Relaxed structures from a DFT study of interstitial H in amorphous Ga-Zn oxide (Ga:Zn = 2:1)

They can include metastable forms and reference structures, such as a clean host or a free molecule. Learned potentials proposed many of the starting structures, and made any amorphous part.

A periodic cell (Ga48HO96Zn24, charge -1), relaxed in r2SCAN:
169
Lattice="12.8389 0 0 0 12.8389 0 0 0 12.8389" pbc="T T T"
O 1.463 3.916 0.004
Zn 9.341 7.802 0.118
Ga 12.479 3.788 0.249
O 11.229 10.737 0.236
O 11.894 1.989 0.274
Zn 4.471 8.212 0.284
O 5.233 12.243 0.538
O 0.795 12.44 0.503
O 4.735 6.298 0.583
O 5.915 9.497 0.669
Ga 10.106 1.389 0.846
O 6.924 4.572 0.761
Zn 3.324 11.378 0.895
O 9.236 12.515 0.92
Zn 2.739 2.777 0.982
O 7.68 7.558 1.167
Ga 7.255 2.822 1.33
O 3.188 9.296 1.265
Ga 12.82 0.897 1.497
O 10.758 8.016 1.5
O 9.038 2.664 1.669
O 11.656 4.581 1.651
Ga 1.435 8.836 1.685
Ga 11.939 6.505 1.752
Ga 11.289 9.755 1.796
Ga 7.407 5.932 1.956
O 0.973 7.068 2.039
Ga 7.033 9.024 2.138
O 1.31 1.966 2.152
O 3.933 3.804 2.167
Ga 4.403 5.609 2.216
O 11.21 0.805 2.439
O 0.189 10.065 2.418
O 7.408 10.869 2.375
Zn 5.785 11.942 2.49
Ga 8.963 11.8 2.627
Zn 10.14 4.002 2.662
O 9.031 5.628 2.759
O 3.832 11.572 2.81
O 6.408 2.401 2.941
O 6.013 5.811 3.14
Zn 3.927 9.573 3.097
O 10.22 10.56 3.06
H 11.836 6.24 3.382
O 3.393 6.485 3.44
Ga 1.598 6.122 3.492
O 5.629 8.914 3.465
Ga 4.773 3.003 3.624
O 8.728 0.387 3.824
Ga 1.721 2.523 3.819
O 8.127 8.351 3.831
O 2.186 9.226 3.797
O 1.345 4.367 3.997
Ga 10.442 1.265 4.081
O 3.423 1.748 4.069
Ga 9.162 6.823 4.146
Ga 0.952 10.601 4.091
O 5.692 0.058 4.172
Ga 7.099 1.226 4.311
O 10.129 3.029 4.319
Ga 3.599 12.698 4.311
O 1.64 12.299 4.388
O 10.63 7.745 4.717
Zn 10.441 9.697 4.789
Zn 5.064 6.04 4.859
Ga 6.738 8.824 4.931
O 4.877 4.078 5.097
O 0.94 6.805 5.093
O 12.372 10.272 5.226
O 0.652 2.315 5.288
O 11.358 0.43 5.383
Zn 2.432 8.071 5.354
O 8.69 5.653 5.548
Ga 12.002 6.847 5.492
Zn 8.796 3.642 5.559
Zn 0.416 0.415 5.671
O 7.271 2.386 5.702
Ga 0.543 4.117 5.731
O 6.391 7.319 6.018
O 6.783 10.324 5.973
O 11.795 5.074 6.111
O 3.773 6.899 6.14
O 3.92 12.118 6.113
O 9.791 10.518 6.358
O 1.814 9.397 6.545
Zn 5.703 3.291 6.624
Zn 10.696 12.084 6.62
Ga 0.039 9.551 6.84
Ga 5.39 11.179 6.838
Ga 7.908 6.581 6.925
O 1.805 4.355 7.03
O 11.979 7.919 7.097
Ga 3.105 5.644 7.282
Zn 5.043 7.943 7.314
O 8.833 8.12 7.275
Zn 8.248 10.048 7.302
O 1.182 0.112 7.405
O 9.532 3.415 7.399
Ga 3.001 0.041 7.552
O 4.618 9.729 7.642
Ga 10.864 4.624 7.742
O 4.333 4.415 7.908
O 3.782 1.62 7.967
Ga 10.454 7.869 8.132
Zn 2.721 9.772 8.091
O 5.959 12.348 8.146
O 6.492 2.983 8.426
Zn 2.816 3.174 8.41
O 7.474 5.585 8.367
O 0.01 10.491 8.37
O 11.091 12.346 8.451
O 12.385 4.157 8.627
O 2.19 6.55 8.613
Ga 8.315 2.893 8.684
O 10.161 6.109 8.676
Zn 5.509 1.344 8.802
O 4.883 6.958 8.971
O 2.786 11.64 9.014
Zn 5.776 4.853 9.089
O 7.817 10.512 9.133
Ga 0.845 12.159 9.117
Ga 0.779 5.454 9.167
O 8.406 1.155 9.399
O 10.415 9.169 9.475
Ga 11.388 10.788 9.562
Ga 10.107 0.474 9.653
Zn 0.12 2.522 9.662
O 11.095 2.002 9.796
Ga 6.564 11.736 9.806
O 1.774 3.959 9.914
O 2.617 9.112 9.905
Ga 8.561 5.892 9.956
Ga 3.29 7.396 10.031
O 7.801 7.773 9.996
O 1.128 0.944 10.071
O 8.856 3.986 10.136
O 12.625 6.683 10.128
Ga 8.698 9.362 10.259
Ga 6.077 7.403 10.358
Ga 3.478 10.619 10.535
O 5.739 0.63 10.595
O 0.004 11.309 10.663
O 10.128 11.767 10.696
O 6.511 5.609 10.845
O 5.313 10.688 10.761
Ga 10.192 3.041 11.006
Ga 11.355 6.023 11.29
O 4.677 8.047 11.254
Zn 7.67 1.056 11.387
O 2.392 6.444 11.367
O 11.535 4.171 11.5
Ga 2.543 4.607 11.511
O 9.601 6.468 11.472
O 7.575 11.828 11.61
O 4.256 4.009 11.652
Zn 1.873 0.423 11.753
Zn 0.802 7.534 11.755
O 2.701 11.443 11.936
O 9.414 1.701 11.963
O 8.891 9.534 12.077
Ga 5.022 0.975 12.307
Ga 5.585 5.019 12.345
Ga 0.167 10.909 12.442
Ga 6.177 10.921 12.444
Ga 9.503 11.296 12.35
O 3.306 1.389 12.647
O 6.523 1.93 12.776
O 12.352 6.443 12.757
O 0.763 9.175 12.764

A periodic cell (Ga48HO96Zn24, charge -1), relaxed in HSE06:
169
Lattice="12.8389 0 0 0 12.8389 0 0 0 12.8389" pbc="T T T"
O 1.45 3.911 -0.001
Zn 9.336 7.806 0.118
O 11.234 10.725 0.231
O 11.882 2.002 0.284
Ga 12.47 3.796 0.252
Zn 4.486 8.211 0.285
O 5.236 12.239 0.54
O 0.767 12.448 0.482
O 4.732 6.295 0.594
O 5.926 9.501 0.669
Ga 10.099 1.392 0.847
O 6.912 4.575 0.768
Zn 3.344 11.369 0.894
O 9.25 12.507 0.915
Zn 2.734 2.775 0.974
O 7.685 7.563 1.184
Ga 7.25 2.828 1.329
O 3.188 9.295 1.267
Ga 12.812 0.904 1.487
O 10.772 8.018 1.487
O 11.645 4.594 1.644
O 9.03 2.664 1.664
Ga 11.944 6.511 1.746
Ga 1.437 8.838 1.673
Ga 11.302 9.753 1.791
Ga 7.394 5.937 1.96
O 0.974 7.076 2.038
Ga 7.034 9.03 2.146
O 1.306 1.956 2.153
O 3.931 3.797 2.169
Ga 4.394 5.6 2.219
O 11.209 0.805 2.431
O 0.2 10.06 2.416
O 7.417 10.871 2.373
Zn 5.792 11.941 2.502
Ga 8.973 11.797 2.621
Zn 10.128 4.01 2.654
O 9.009 5.628 2.773
O 3.841 11.575 2.82
O 6.408 2.402 2.938
O 10.226 10.553 3.045
O 5.999 5.82 3.136
Zn 3.923 9.579 3.098
H 11.849 6.236 3.377
O 3.377 6.462 3.439
Ga 1.583 6.119 3.488
O 5.634 8.93 3.467
Ga 4.771 2.992 3.618
O 8.735 0.387 3.81
Ga 1.719 2.525 3.812
O 8.122 8.347 3.84
O 2.194 9.227 3.814
O 1.335 4.364 3.99
Ga 10.448 1.264 4.072
O 3.417 1.745 4.063
Ga 0.957 10.593 4.09
O 5.697 0.076 4.171
Ga 9.156 6.824 4.152
Ga 7.111 1.23 4.302
O 10.136 3.024 4.306
Ga 3.596 12.699 4.315
O 1.646 12.285 4.398
O 10.632 7.733 4.713
Zn 10.452 9.693 4.782
Zn 5.048 6.029 4.857
Ga 6.736 8.826 4.932
O 4.89 4.064 5.086
O 0.929 6.797 5.085
O 12.383 10.255 5.222
O 0.662 2.321 5.285
O 11.361 0.43 5.373
Zn 2.415 8.059 5.364
Ga 11.999 6.847 5.499
Zn 8.82 3.642 5.562
O 8.69 5.661 5.557
Zn 0.421 0.422 5.674
O 7.291 2.385 5.689
Ga 0.553 4.121 5.728
O 6.394 7.325 6.02
O 6.771 10.32 5.976
O 11.807 5.075 6.118
O 3.771 6.891 6.144
O 3.93 12.134 6.119
O 9.757 10.547 6.311
Zn 5.723 3.282 6.609
O 1.802 9.363 6.575
Zn 10.661 12.106 6.613
Ga 0.036 9.553 6.842
Ga 5.391 11.182 6.843
Ga 7.909 6.592 6.925
O 1.818 4.354 7.019
O 11.965 7.929 7.093
Ga 3.11 5.643 7.29
Zn 5.041 7.939 7.312
O 8.833 8.124 7.287
Zn 8.249 10.056 7.296
O 1.192 0.119 7.41
O 9.542 3.425 7.409
Ga 3.006 0.047 7.559
O 4.617 9.729 7.624
Ga 10.878 4.627 7.747
O 4.342 4.419 7.905
O 3.787 1.611 7.996
Ga 10.453 7.873 8.137
Zn 2.734 9.775 8.092
O 5.966 12.339 8.156
O 12.821 10.529 8.345
O 6.505 2.982 8.414
Zn 2.829 3.182 8.402
O 7.48 5.604 8.372
O 11.031 12.347 8.444
O 12.396 4.161 8.628
O 2.195 6.538 8.621
Ga 8.323 2.901 8.687
O 10.168 6.113 8.67
Zn 5.523 1.339 8.812
O 4.881 6.962 8.972
O 2.784 11.637 9.014
Zn 5.792 4.846 9.079
O 7.812 10.502 9.138
Ga 0.854 12.153 9.115
Ga 0.788 5.45 9.181
O 8.406 1.174 9.41
O 10.41 9.182 9.467
Ga 11.374 10.806 9.551
Ga 10.096 0.484 9.662
Zn 0.113 2.515 9.664
O 11.086 2.007 9.804
Ga 6.56 11.723 9.813
O 1.778 3.956 9.917
Ga 8.579 5.9 9.947
O 2.632 9.11 9.906
Ga 3.297 7.394 10.035
O 7.799 7.764 10.017
O 1.115 0.931 10.072
O 8.86 3.997 10.134
O 12.625 6.674 10.131
Ga 8.696 9.354 10.255
Ga 6.076 7.381 10.357
Ga 3.472 10.62 10.539
O 5.741 0.624 10.605
O 0.003 11.29 10.647
O 10.138 11.786 10.708
O 6.488 5.595 10.848
O 5.303 10.693 10.769
Ga 10.184 3.046 11.009
Ga 11.36 6.021 11.296
O 4.685 8.036 11.254
Zn 7.668 1.049 11.398
O 2.392 6.438 11.359
O 11.522 4.173 11.509
Ga 2.534 4.605 11.515
O 9.612 6.474 11.464
O 7.572 11.818 11.606
O 4.237 4.004 11.695
Zn 0.802 7.533 11.75
Zn 1.875 0.418 11.754
O 2.698 11.438 11.939
O 9.409 1.711 11.968
O 8.902 9.537 12.067
Ga 5.024 0.971 12.312
Ga 9.516 11.29 12.349
Ga 5.572 5.019 12.352
Ga 0.162 10.909 12.428
Ga 6.176 10.923 12.444
O 3.311 1.379 12.648
O 6.52 1.922 12.788
O 12.361 6.439 12.754
O 0.769 9.18 12.757

A periodic cell (Ga48HO96Zn24, charge -1), relaxed in r2SCAN:
169
Lattice="12.8389 0 0 0 12.8389 0 0 0 12.8389" pbc="T T T"
O 1.417 3.963 0.031
Zn 9.212 7.85 0.024
Zn 4.34 8.212 0.235
O 11.181 10.855 0.174
Ga 12.432 4.054 0.329
O 0.686 12.643 0.359
O 11.822 2.272 0.488
O 5.241 12.293 0.534
O 5.788 9.557 0.597
O 4.752 6.366 0.667
O 6.867 4.607 0.825
Ga 10.068 1.414 0.884
Zn 3.399 11.329 0.882
O 9.18 12.53 0.894
Zn 2.67 2.903 1.13
O 7.645 7.611 1.232
O 3.111 9.314 1.254
Ga 7.216 2.855 1.374
Ga 11.81 6.802 1.411
O 10.633 8.198 1.375
Ga 12.801 1.036 1.504
O 9.006 2.705 1.672
O 11.545 4.97 1.716
Ga 1.323 9.083 1.716
Ga 11.276 9.92 1.751
Ga 7.264 5.987 2.004
Ga 6.895 9.095 2.015
O 4.004 3.91 2.202
O 1.308 1.991 2.29
Ga 4.239 5.779 2.325
O 0.439 7.547 2.263
O 7.41 10.851 2.317
O 11.186 0.744 2.42
O 0.147 10.44 2.352
Zn 5.791 11.926 2.458
Zn 10.073 4.062 2.62
Ga 8.953 11.806 2.593
O 8.856 5.579 2.81
O 3.865 11.476 2.829
Ga 1.427 6.046 2.851
O 6.385 2.36 2.969
Zn 3.849 9.413 3.128
O 10.179 10.545 3.069
O 5.881 5.962 3.21
O 3.133 6.939 3.222
O 5.669 8.928 3.455
H 2.119 4.38 3.589
Ga 4.756 3.036 3.653
O 8.726 0.387 3.777
O 2.037 9.395 3.793
Ga 10.426 1.278 4.051
O 3.6 1.611 4.087
Ga 1.785 2.05 4.051
O 8.29 8.312 4.094
Ga 0.911 10.869 4.067
Ga 9.132 6.652 4.247
O 5.784 12.754 4.202
Ga 7.1 1.183 4.319
O 10.128 3.051 4.259
Ga 3.766 12.609 4.327
O 10.809 7.417 4.378
O 1.658 12.577 4.399
O 2.252 3.91 4.45
Zn 10.051 9.33 4.6
O 0.86 6.25 4.887
Ga 6.74 8.772 4.945
Zn 5.278 5.921 5.039
Zn 2.317 7.765 5.037
O 5.085 4.015 5.153
O 0.504 2.399 5.33
O 12.444 10.546 5.329
O 11.252 0.47 5.418
Ga 12.03 6.703 5.525
Zn 8.843 3.523 5.605
Ga 0.749 4.252 5.678
O 8.672 5.541 5.653
O 7.333 2.261 5.759
Zn 0.241 0.548 5.877
O 6.739 10.231 6.038
O 3.79 6.769 6.051
O 6.409 7.276 6.077
O 3.912 12.017 6.123
O 11.811 4.974 6.185
O 9.779 10.281 6.19
Zn 10.839 11.761 6.341
O 1.776 8.881 6.539
Zn 5.783 3.183 6.687
Ga 0.086 9.492 6.747
Ga 5.356 11.084 6.909
Ga 7.9 6.518 7.013
O 11.908 7.905 6.967
O 1.705 4.468 7.248
Ga 3.174 5.628 7.328
Zn 4.95 7.905 7.271
O 8.87 8.027 7.288
Zn 8.289 9.982 7.272
O 1.187 0.11 7.437
O 9.547 3.333 7.446
Ga 3.013 0.008 7.528
O 4.511 9.664 7.685
Ga 10.892 4.526 7.781
O 3.776 1.603 7.928
O 4.352 4.358 7.944
Ga 10.487 7.779 8.145
Zn 2.581 9.593 8.071
O 5.919 12.323 8.156
O 0.115 10.398 8.324
O 11.007 12.193 8.258
O 7.487 5.504 8.439
O 6.494 2.941 8.498
Zn 2.866 3.146 8.537
Ga 8.318 2.855 8.731
O 10.207 6.035 8.748
O 2.298 6.557 8.666
Zn 5.465 1.317 8.839
O 12.342 4.09 8.777
Ga 0.848 5.386 9.039
O 4.935 6.928 8.96
O 2.788 11.58 8.96
O 7.823 10.493 9.075
Ga 0.917 12.145 9.142
Zn 5.761 4.813 9.172
O 8.407 1.102 9.402
O 10.456 9.12 9.442
Ga 11.422 10.746 9.438
Ga 10.11 0.382 9.49
Zn 0.154 2.47 9.678
O 11.139 1.864 9.829
Ga 6.603 11.743 9.781
O 1.805 3.971 9.964
Ga 8.554 5.83 10.027
O 12.692 6.702 9.96
O 7.844 7.762 9.982
O 2.589 9.101 9.966
O 1.243 0.955 10.061
Ga 3.337 7.39 10.056
O 8.895 3.922 10.181
Ga 8.732 9.368 10.202
Ga 6.122 7.4 10.334
Ga 3.47 10.64 10.504
O 5.708 0.667 10.632
O 12.819 11.343 10.584
O 10.111 11.703 10.582
O 5.312 10.711 10.712
O 6.558 5.626 10.91
Ga 10.269 2.973 11.016
Ga 11.387 6.042 11.077
O 4.724 8.048 11.234
Zn 7.681 1.102 11.389
O 2.408 6.534 11.447
O 11.498 4.225 11.535
O 9.642 6.487 11.467
O 4.25 4.136 11.593
Ga 2.507 4.685 11.557
Zn 0.83 7.713 11.587
O 7.564 11.867 11.558
Zn 1.954 0.537 11.793
O 2.745 11.516 11.927
O 9.449 1.672 11.986
O 8.825 9.584 12.024
Ga 5.011 1.061 12.341
Ga 9.466 11.356 12.27
Ga 5.552 5.082 12.403
Ga 6.143 10.98 12.385
Ga 0.112 11.053 12.39
O 12.422 6.508 12.557
O 3.321 1.531 12.746
O 0.686 9.306 12.736
O 6.541 1.978 12.781

A periodic cell (Ga48HO96Zn24, charge -1), relaxed in HSE06:
169
Lattice="12.8389 0 0 0 12.8389 0 0 0 12.8389" pbc="T T T"
O 1.417 4.004 0.039
Zn 9.21 7.826 0.033
O 11.222 10.814 0.164
Ga 12.426 4.022 0.324
Zn 4.422 8.207 0.255
O 0.692 12.606 0.372
O 11.857 2.234 0.461
O 5.216 12.261 0.524
O 4.696 6.32 0.651
O 5.845 9.54 0.652
O 6.85 4.595 0.818
Ga 10.101 1.401 0.889
Zn 3.362 11.322 0.858
O 9.228 12.507 0.917
Zn 2.711 2.859 1.007
O 7.628 7.592 1.207
Ga 7.241 2.841 1.337
O 3.132 9.277 1.257
Ga 11.836 6.762 1.364
O 10.663 8.154 1.369
Ga 0.003 1.031 1.508
O 9.026 2.702 1.642
O 11.463 4.954 1.633
Ga 1.355 8.913 1.659
Ga 11.3 9.869 1.726
Ga 7.272 5.978 1.993
Ga 6.959 9.069 2.109
O 1.385 1.981 2.236
O 4.001 3.801 2.208
O 0.551 7.331 2.178
Ga 4.257 5.66 2.286
O 0.191 10.253 2.335
O 11.225 0.775 2.421
O 7.409 10.865 2.354
Zn 5.778 11.94 2.474
Zn 10.047 4.072 2.632
Ga 8.972 11.778 2.615
O 8.849 5.605 2.831
O 3.829 11.537 2.804
O 6.455 2.337 2.944
Ga 1.209 5.638 2.919
O 10.219 10.529 3.035
Zn 3.865 9.548 3.116
O 5.862 5.988 3.165
O 2.976 6.373 3.343
O 5.622 8.958 3.476
Ga 4.839 2.957 3.636
O 8.774 0.362 3.801
O 2.104 9.211 3.777
Ga 1.874 2.599 3.878
O 8.169 8.354 3.942
Ga 10.468 1.277 4.056
O 3.513 1.682 4.082
Ga 0.924 10.638 4.055
O 5.737 0.001 4.173
Ga 9.088 6.769 4.211
Ga 7.143 1.159 4.316
O 10.119 3.037 4.257
Ga 3.61 12.657 4.303
H 2.806 4.931 4.361
O 10.76 7.502 4.448
O 1.642 12.309 4.423
Zn 10.441 9.511 4.7
O 2.461 4.138 4.815
Ga 6.726 8.825 4.943
Zn 5.294 5.93 5.012
O 0.752 6.228 4.977
Zn 2.255 7.659 5.024
O 5.212 4.004 5.082
O 0.556 2.552 5.152
O 12.377 10.189 5.183
O 11.385 0.456 5.364
Zn 0.433 0.613 5.633
Zn 8.853 3.574 5.598
O 8.663 5.618 5.621
Ga 11.924 6.702 5.582
O 7.38 2.245 5.746
Ga 0.687 4.34 5.758
O 3.778 6.743 6.047
O 6.751 10.288 6.021
O 6.403 7.316 6.058
O 3.922 12.11 6.107
O 11.718 4.98 6.239
O 9.78 10.444 6.209
O 1.754 8.864 6.534
Zn 10.749 11.973 6.483
Zn 5.825 3.168 6.646
Ga 0.064 9.434 6.768
Ga 5.353 11.141 6.863
Ga 7.897 6.567 6.993
O 11.872 7.88 7.038
Zn 4.926 7.913 7.246
O 1.617 4.523 7.345
Ga 3.14 5.631 7.342
O 8.867 8.076 7.289
Zn 8.292 10.031 7.262
O 1.176 0.179 7.359
Ga 2.991 0.048 7.517
O 9.503 3.359 7.461
O 4.512 9.695 7.582
Ga 10.844 4.533 7.84
O 4.326 4.364 7.919
O 3.761 1.609 7.997
Zn 2.611 9.628 8.01
Ga 10.45 7.792 8.197
O 0.034 10.48 8.242
O 5.92 12.321 8.159
O 7.474 5.56 8.421
O 11.016 12.283 8.354
O 6.485 2.951 8.471
Zn 2.87 3.163 8.583
Ga 8.299 2.847 8.744
O 2.302 6.568 8.686
Zn 5.475 1.313 8.836
O 12.293 4.108 8.823
O 10.159 6.051 8.779
O 4.932 6.959 8.944
O 2.743 11.594 8.919
Ga 0.835 5.388 9.039
Zn 5.761 4.841 9.105
O 7.816 10.504 9.092
Ga 0.857 12.169 9.053
O 8.386 1.109 9.428
O 10.436 9.152 9.462
Ga 11.401 10.771 9.464
Ga 10.087 0.418 9.593
Zn 0.103 2.481 9.689
Ga 6.574 11.731 9.796
O 11.087 1.913 9.855
O 12.657 6.7 9.931
O 2.615 9.117 9.902
O 1.169 0.941 10.024
O 1.783 3.98 9.985
Ga 8.529 5.841 10.028
Ga 3.339 7.413 10.049
O 7.833 7.775 10.007
O 8.85 3.931 10.189
Ga 8.711 9.385 10.224
Ga 6.112 7.399 10.32
Ga 3.44 10.659 10.47
O 5.722 0.634 10.62
O 0.003 11.304 10.557
O 10.112 11.718 10.63
O 5.278 10.713 10.728
O 6.521 5.619 10.886
Ga 10.217 3 11.047
Ga 11.365 6.022 11.06
O 4.73 8.041 11.238
Zn 7.679 1.055 11.416
O 2.407 6.551 11.426
O 11.471 4.217 11.548
O 9.626 6.471 11.464
Zn 0.803 7.69 11.53
O 4.211 4.112 11.648
Ga 2.492 4.716 11.553
O 7.552 11.829 11.583
Zn 1.907 0.494 11.74
O 2.692 11.479 11.905
O 9.445 1.658 11.998
O 8.851 9.572 12.04
Ga 5.014 1.012 12.318
Ga 9.491 11.327 12.308
Ga 5.541 5.069 12.384
Ga 6.136 10.943 12.404
Ga 0.152 11.011 12.369
O 12.411 6.5 12.505
O 3.314 1.481 12.641
O 0.717 9.259 12.702
O 6.527 1.947 12.78

A periodic cell (Ga48HO96Zn24, charge -1), relaxed in r2SCAN:
169
Lattice="12.8389 0 0 0 12.8389 0 0 0 12.8389" pbc="T T T"
Zn 9.226 7.837 0.073
O 11.17 10.791 0.206
Zn 4.507 8.222 0.271
O 11.812 2.062 0.399
Ga 12.47 3.787 0.361
O 0.723 12.524 0.427
O 4.923 6.374 0.631
O 5.246 12.271 0.551
O 6.966 4.58 0.746
O 5.896 9.547 0.68
H 2.142 6.144 0.755
Ga 10.061 1.398 0.862
Zn 3.368 11.39 0.893
O 9.19 12.539 0.916
Zn 2.757 2.859 0.975
Ga 11.962 6.715 1.077
O 7.662 7.599 1.227
O 3.148 9.263 1.225
Ga 7.276 2.854 1.353
O 2.332 5.475 1.425
O 10.71 8.086 1.411
Ga 12.797 0.913 1.528
O 9.073 2.724 1.68
O 11.789 4.864 1.725
Ga 1.371 8.932 1.665
Ga 11.257 9.814 1.767
Ga 7.273 5.959 1.971
O 1.297 1.988 2.14
O 0.586 7.295 2.093
O 4.052 3.739 2.155
Ga 4.192 5.635 2.158
Ga 7.016 9.074 2.151
O 0.164 10.242 2.316
O 7.417 10.897 2.392
O 11.194 0.725 2.461
Zn 5.79 11.958 2.508
Zn 10.164 4.114 2.603
Ga 8.979 11.825 2.637
O 8.938 5.631 2.746
O 3.843 11.544 2.817
O 6.469 2.386 2.966
O 5.878 5.792 3.126
Zn 3.892 9.519 3.078
O 10.202 10.549 3.069
Ga 1.566 6.038 3.172
O 3.333 6.62 3.52
O 5.63 8.946 3.473
Ga 4.825 2.997 3.631
O 2.105 9.261 3.723
O 8.758 0.401 3.843
Ga 1.768 2.494 3.811
O 1.414 4.335 3.935
O 8.166 8.392 3.908
Ga 0.917 10.669 4.023
Ga 10.467 1.302 4.08
O 3.461 1.723 4.069
Ga 9.135 6.812 4.127
O 5.709 0.053 4.2
Ga 7.125 1.219 4.335
O 10.208 3.087 4.255
Ga 3.617 12.685 4.319
O 1.637 12.334 4.382
O 10.753 7.612 4.477
Zn 4.951 6.024 4.824
Zn 10.427 9.587 4.755
O 0.853 6.68 4.868
Ga 6.718 8.803 4.952
O 4.886 4.048 5.125
Zn 2.361 7.917 5.175
O 12.37 10.27 5.174
O 0.705 2.342 5.297
O 11.353 0.485 5.421
Zn 8.872 3.648 5.532
Ga 12.019 6.833 5.517
O 8.718 5.66 5.551
Zn 0.418 0.465 5.683
O 7.347 2.393 5.709
Ga 0.62 4.179 5.653
O 6.361 7.301 6.023
O 6.728 10.293 6.017
O 11.829 5.06 6.108
O 3.895 12.06 6.121
O 3.741 6.887 6.171
O 9.835 10.458 6.343
Zn 5.78 3.31 6.61
O 1.807 9.156 6.555
Zn 10.713 12.049 6.58
Ga 0.061 9.553 6.775
Ga 7.882 6.572 6.909
Ga 5.341 11.131 6.897
O 1.803 4.386 7.031
O 11.937 7.947 7.037
O 8.802 8.132 7.204
Ga 3.119 5.644 7.332
Zn 5.003 7.944 7.294
Zn 8.246 10.072 7.275
O 1.182 0.075 7.399
O 9.584 3.426 7.387
Ga 2.997 12.832 7.566
Ga 10.904 4.643 7.738
O 4.566 9.703 7.757
O 4.339 4.399 7.943
O 3.752 1.573 8.005
Ga 10.413 7.919 8.073
Zn 2.642 9.665 8.118
O 5.914 12.35 8.158
Zn 2.806 3.16 8.348
O 12.835 10.469 8.321
O 6.527 2.982 8.413
O 7.509 5.58 8.371
O 11.111 12.389 8.426
O 10.185 6.159 8.606
Ga 8.358 2.931 8.674
O 12.366 4.227 8.732
O 2.195 6.557 8.671
Zn 5.502 1.368 8.796
O 4.895 6.936 8.961
O 2.74 11.544 9.008
Zn 5.812 4.831 9.09
O 7.784 10.526 9.109
Ga 0.822 12.155 9.108
Ga 0.773 5.489 9.241
O 8.463 1.202 9.39
O 10.382 9.203 9.427
Ga 11.356 10.812 9.51
Ga 10.167 0.54 9.659
Zn 0.2 2.559 9.73
Ga 6.539 11.756 9.81
O 11.181 2.043 9.899
O 1.805 3.976 9.882
Ga 8.685 5.928 9.906
O 7.815 7.766 9.964
O 2.495 9.025 10.035
O 1.154 0.921 10.067
O 8.925 4.03 10.116
Ga 3.36 7.324 10.065
Ga 8.67 9.377 10.227
O 12.676 6.764 10.257
Ga 6.106 7.359 10.346
O 5.753 0.679 10.599
Ga 3.434 10.602 10.555
O 12.827 11.26 10.619
O 10.125 11.809 10.669
O 6.468 5.577 10.848
O 5.269 10.728 10.773
Ga 10.243 3.125 11.056
Zn 0.994 8.022 11.243
O 4.712 8.075 11.223
Zn 7.684 1.118 11.356
O 2.385 6.447 11.433
O 9.658 6.565 11.429
Ga 2.512 4.578 11.525
Ga 11.474 6.212 11.592
O 7.558 11.864 11.586
O 11.503 4.309 11.665
Zn 1.902 0.473 11.769
O 4.212 4 11.791
O 9.421 1.757 11.964
O 8.829 9.579 12.042
O 2.663 11.431 11.96
Ga 5.045 1.02 12.329
Ga 9.453 11.342 12.312
Ga 5.586 5.019 12.381
Ga 0.103 10.983 12.426
Ga 6.17 10.956 12.44
O 1.352 3.624 12.609
O 3.327 1.378 12.702
O 0.672 9.208 12.706
O 6.56 1.943 12.795
